Relaxed structures from a DFT study of a free-standing (101) film of 8 cation layers cut from polar orthorhombic (Pca21) HfO2; polar axis c, with 1 × (Cl⁻ added on the positive face and H⁺ added on the negative face) per 36 Å² cell

They can include metastable forms, forms that only their symmetry keeps from distorting, and reference structures, such as a clean host or a free molecule. Many lattices were held, and may come from another functional. Learned potentials proposed many of the starting structures, and made any amorphous part.

A film (1 Cl, 1 H, 16 Hf and 32 O atoms), relaxed in r2SCAN+rVV10:
50
Lattice="5.0147 0 0 0 7.2581 0 0 0 29.5" pbc="T T F"
Cl 0.078 0.489 7.011
O 2.621 5.727 8.648
O 2.287 2.159 8.781
Hf 1.491 0.213 8.939
Hf 1.396 4.067 8.867
O 4.538 3.567 9.087
O 0.414 5.915 9.708
Hf 3.692 2.256 10.429
O 0.412 1.204 10.51
O 2.807 0.215 10.577
O 2.209 3.915 10.631
Hf 3.707 5.535 10.629
O 4.561 3.911 11.631
Hf 1.361 0.316 12.233
O 2.726 2.045 12.325
O 2.291 5.611 12.406
O 4.638 6.548 12.368
Hf 1.326 3.702 12.585
O 0.39 1.947 13.256
Hf 3.678 5.704 14.034
O 2.295 0.174 14.135
O 0.396 4.654 14.24
Hf 3.672 1.802 14.297
O 2.724 3.7 14.26
O 4.639 0.08 15.063
Hf 1.368 3.816 15.921
O 4.663 2.725 15.992
O 2.737 5.566 15.95
O 2.312 1.813 16.058
Hf 1.348 7.191 16.119
O 0.404 5.462 16.901
Hf 3.694 1.949 17.672
O 0.38 0.835 17.82
O 2.351 3.683 17.763
Hf 3.679 5.304 17.915
O 2.741 7.198 17.882
O 4.687 3.565 18.686
Hf 1.373 0.024 19.503
O 2.679 1.819 19.567
O 4.642 6.225 19.639
O 2.311 5.311 19.681
Hf 1.292 3.49 19.909
O 0.347 1.642 20.516
Hf 3.709 5.42 21.275
Hf 3.601 1.576 21.365
O 0.349 4.387 21.415
O 2.347 7.224 21.374
O 2.875 3.435 21.61
O 4.523 7.078 22.433
H 0.477 7.057 22.489

A film (1 Cl, 1 H, 16 Hf and 32 O atoms), relaxed in r2SCAN+rVV10:
50
Lattice="5.0147 0 0 0 7.2581 0 0 0 29.6" pbc="T T F"
Cl 0.687 6.15 7.01
O 2.24 2.104 8.8
Hf 1.392 4.139 8.888
O 2.796 5.751 8.92
Hf 1.539 0.149 9.09
O 4.596 3.472 9.12
O 0.502 5.861 9.955
Hf 3.68 2.264 10.501
O 0.379 1.153 10.578
O 2.794 0.242 10.703
O 2.219 3.88 10.686
Hf 3.713 5.533 10.791
O 4.564 3.864 11.703
Hf 1.338 0.313 12.341
O 2.714 2.038 12.426
O 2.289 5.592 12.509
O 4.616 6.56 12.516
Hf 1.333 3.686 12.658
O 0.379 1.937 13.354
O 2.271 0.161 14.238
Hf 3.662 5.691 14.162
O 0.38 4.636 14.325
Hf 3.655 1.791 14.392
O 2.71 3.689 14.359
O 4.612 0.076 15.185
Hf 1.346 3.803 16.013
O 4.641 2.716 16.091
O 2.712 5.553 16.059
O 2.291 1.804 16.155
Hf 1.328 7.183 16.226
O 0.377 5.447 16.993
Hf 3.672 1.938 17.77
O 0.361 0.827 17.925
O 2.328 3.67 17.862
Hf 3.658 5.29 18.018
O 2.719 7.188 17.984
O 4.664 3.554 18.788
Hf 1.353 0.014 19.607
O 2.662 1.807 19.668
O 4.622 6.214 19.739
O 2.291 5.3 19.782
Hf 1.273 3.478 20.007
O 0.331 1.632 20.62
Hf 3.691 5.408 21.376
Hf 3.582 1.565 21.466
O 0.331 4.377 21.512
O 2.328 7.212 21.476
O 2.857 3.423 21.71
O 4.505 7.065 22.533
H 0.458 7.045 22.59

A film (1 Cl, 1 H, 16 Hf and 32 O atoms), relaxed in r2SCAN+rVV10:
50
Lattice="5.0147 0 0 0 7.2581 0 0 0 29.4" pbc="T T F"
Cl 4.989 0.55 6.984
O 2.567 5.751 8.567
O 2.24 2.188 8.705
Hf 1.348 4.094 8.799
Hf 1.447 0.243 8.868
O 4.483 3.615 9.029
O 0.375 5.95 9.65
O 0.373 1.239 10.442
Hf 3.648 2.28 10.358
O 2.766 0.238 10.499
O 2.161 3.937 10.561
Hf 3.664 5.555 10.556
O 4.514 3.936 11.569
Hf 1.319 0.337 12.16
O 2.686 2.065 12.251
O 2.25 5.633 12.331
O 4.595 6.573 12.296
Hf 1.284 3.723 12.514
O 0.351 1.968 13.187
Hf 3.638 5.724 13.96
O 2.254 0.193 14.061
Hf 3.632 1.822 14.224
O 2.684 3.719 14.186
O 0.358 4.677 14.17
O 4.599 0.099 14.992
Hf 1.33 3.834 15.849
O 4.623 2.745 15.919
O 2.699 5.584 15.877
O 2.273 1.832 15.984
Hf 1.309 7.209 16.046
O 0.367 5.48 16.829
Hf 3.656 1.967 17.599
O 0.343 0.855 17.748
O 2.314 3.7 17.69
Hf 3.641 5.322 17.842
O 2.703 7.217 17.808
O 4.65 3.583 18.613
Hf 1.336 0.042 19.43
O 2.644 1.837 19.494
O 2.275 5.329 19.607
O 4.605 6.244 19.565
Hf 1.256 3.508 19.835
O 0.313 1.66 20.445
Hf 3.674 5.438 21.201
Hf 3.565 1.593 21.292
O 0.315 4.407 21.34
O 2.311 7.241 21.3
O 2.841 3.452 21.536
H 0.441 7.073 22.416
O 4.487 7.094 22.359
